Relaxed structures: Mn5Si3 on Si(110)

The contact is strained to fit the semiconductor's face, in one or more orientations, and the learned potential PET-MAD chose the terminations. DFT then relaxed each cell, with the semiconductor's middle held.

A periodic cell with two interfaces (Mn58Si118), relaxed in r2SCAN:
176
Lattice="3.8464 5.4397 0 -7.6929 5.4397 0 0.3258 -2.5852 43.9627" pbc="T T T"
Si -1.923 2.72 0
Si 1.923 2.72 0
Si -3.846 4.08 0
Si 0 4.08 0
Si -1.923 8.159 0
Si -3.846 9.519 0
Si 0 0 1.923
Si -1.923 1.36 1.923
Si -3.846 5.44 1.923
Si 0 5.44 1.923
Si -5.77 6.8 1.923
Si -1.923 6.8 1.923
Si -1.923 2.72 3.846
Si 1.923 2.72 3.846
Si -3.846 4.08 3.846
Si 0 4.08 3.846
Si -1.923 8.159 3.846
Si -3.846 9.519 3.846
Si 0.001 -0.022 5.792
Si -1.911 1.354 5.754
Si -3.843 5.441 5.756
Si 0.005 5.439 5.769
Si -5.774 6.795 5.768
Si -1.919 6.802 5.77
Si -1.905 2.717 7.665
Si 1.91 2.692 7.707
Si -3.831 4.076 7.663
Si 0.007 4.089 7.697
Si -1.913 8.158 7.701
Si -3.852 9.491 7.729
Si -1.884 1.34 9.562
Si -3.827 5.463 9.551
Si 0.02 5.482 9.602
Si -5.79 6.748 9.618
Si -1.925 6.82 9.636
Si -0.008 -0.06 9.678
Si -1.843 2.735 11.416
Si -3.773 4.057 11.39
Si 0.053 4.095 11.483
Si 1.891 2.579 11.588
Si -1.858 8.196 11.565
Si -3.958 9.517 11.694
Si 1.163 1.003 13.288
Si -1.178 2.017 13.526
Si -4.264 4.892 13.49
Si -0.167 4.861 13.71
Si 2.452 4.889 13.687
Si -1.405 7.336 13.706
Si -4.035 7.429 13.707
Mn -6.599 4.11 13.815
Mn -0.286 0.728 15.312
Mn -4.209 3.406 15.296
Mn -1.266 3.495 15.319
Mn -5.182 6.189 15.322
Mn 3.047 3.426 15.624
Mn -0.794 6.158 15.629
Mn 1.135 4.8 15.71
Mn -2.724 7.527 15.75
Si -2.537 1.705 16.047
Si -2.922 5.196 16.037
Si 0.933 2.512 16.107
Si -6.396 4.397 16.21
Si -0.587 4.431 17.391
Si 2.86 5.172 17.384
Si -4.442 7.146 17.398
Si -0.994 7.904 17.391
Mn 1.129 0.739 17.837
Mn -0.802 2.082 17.817
Mn -2.713 3.452 17.814
Mn -4.635 4.812 17.813
Mn 1.586 3.437 18.32
Mn -2.251 6.138 18.294
Mn 0.674 6.197 18.305
Mn -3.184 8.883 18.355
Mn -0.882 -0.074 19.841
Si 0.539 1.946 19.85
Si -2.13 2.245 19.843
Mn -4.725 2.642 19.845
Mn -0.698 4.264 19.845
Si -3.294 4.659 19.839
Si -5.975 4.957 19.849
Mn -4.556 6.966 19.857
Mn 1.605 3.437 21.37
Mn -2.241 6.157 21.368
Mn 0.663 6.19 21.378
Mn -3.186 8.904 21.37
Mn 1.133 0.733 21.864
Mn -0.793 2.092 21.865
Mn -2.714 3.451 21.863
Mn -4.634 4.811 21.858
Si -0.992 -0.235 22.311
Si -4.842 2.488 22.317
Si -0.586 4.418 22.314
Si -4.433 7.136 22.317
Si -2.511 1.699 23.55
Si 0.931 2.487 23.547
Si -6.354 4.416 23.544
Si -2.915 5.209 23.541
Mn 3.058 3.454 24
Mn 1.137 4.812 23.999
Mn -0.789 6.171 23.999
Mn -2.715 7.533 24.005
Mn -0.32 0.714 24.479
Mn -4.163 3.439 24.487
Mn -1.26 3.469 24.485
Mn -5.105 6.19 24.485
Mn -2.617 1.544 26.023
Mn 1.038 2.633 26.021
Mn -6.467 4.272 26.023
Si 2.474 4.661 26.021
Si -0.196 4.957 26.013
Mn -2.797 5.373 26.005
Si -1.375 7.389 26.014
Si -4.056 7.684 26.024
Mn -4.17 3.461 27.515
Mn -1.244 3.47 27.549
Mn -0.337 0.707 27.569
Mn -5.098 6.208 27.575
Mn 3.054 3.453 28.049
Mn 1.143 4.823 28.046
Mn -0.787 6.167 28.024
Mn -2.716 7.535 28.049
Si -2.52 1.732 28.483
Si 0.931 2.472 28.481
Si -6.363 4.445 28.481
Si -2.911 5.202 28.465
Si -4.801 2.507 29.655
Si -0.969 -0.242 29.826
Si -0.588 4.396 29.76
Si -4.43 7.151 29.833
Mn -4.63 4.818 30.114
Mn -0.795 2.105 30.158
Mn -2.704 3.486 30.234
Mn 1.133 0.748 30.261
Mn -2.168 6.155 30.542
Mn -3.219 0.741 30.564
Mn 1.602 3.411 30.554
Mn -6.986 3.498 30.58
Mn -4.585 2.781 32.044
Si -2.116 2.03 32.179
Si 0.495 2.057 32.167
Si -3.329 4.921 32.15
Si -5.933 5.004 32.171
Si 1.512 4.891 32.345
Si -3.083 7.452 32.387
Si -0.834 5.897 32.587
Si -3.412 2.858 34.189
Si -5.495 4.182 34.331
Si -1.552 4.338 34.305
Si 0.288 2.825 34.396
Si 2.186 4.188 34.457
Si -3.574 8.303 34.484
Si -3.509 1.55 36.205
Si -1.632 0.149 36.312
Si 0.308 1.449 36.284
Si -5.441 5.554 36.261
Si -1.571 5.617 36.272
Si -3.532 6.904 36.329
Si 0.32 2.842 38.189
Si -3.515 2.861 38.169
Si -5.445 4.207 38.19
Si -1.588 4.227 38.183
Si 2.235 4.209 38.207
Si -3.529 8.296 38.212
Si -1.597 0.135 40.116
Si -3.521 1.495 40.116
Si 0.326 1.495 40.116
Si -5.444 5.574 40.116
Si -1.597 5.574 40.116
Si -3.521 6.934 40.116
Si -3.521 2.855 42.04
Si 0.326 2.855 42.04
Si -5.444 4.214 42.04
Si -1.597 4.214 42.04
Si 2.249 4.214 42.04
Si -3.521 8.294 42.04
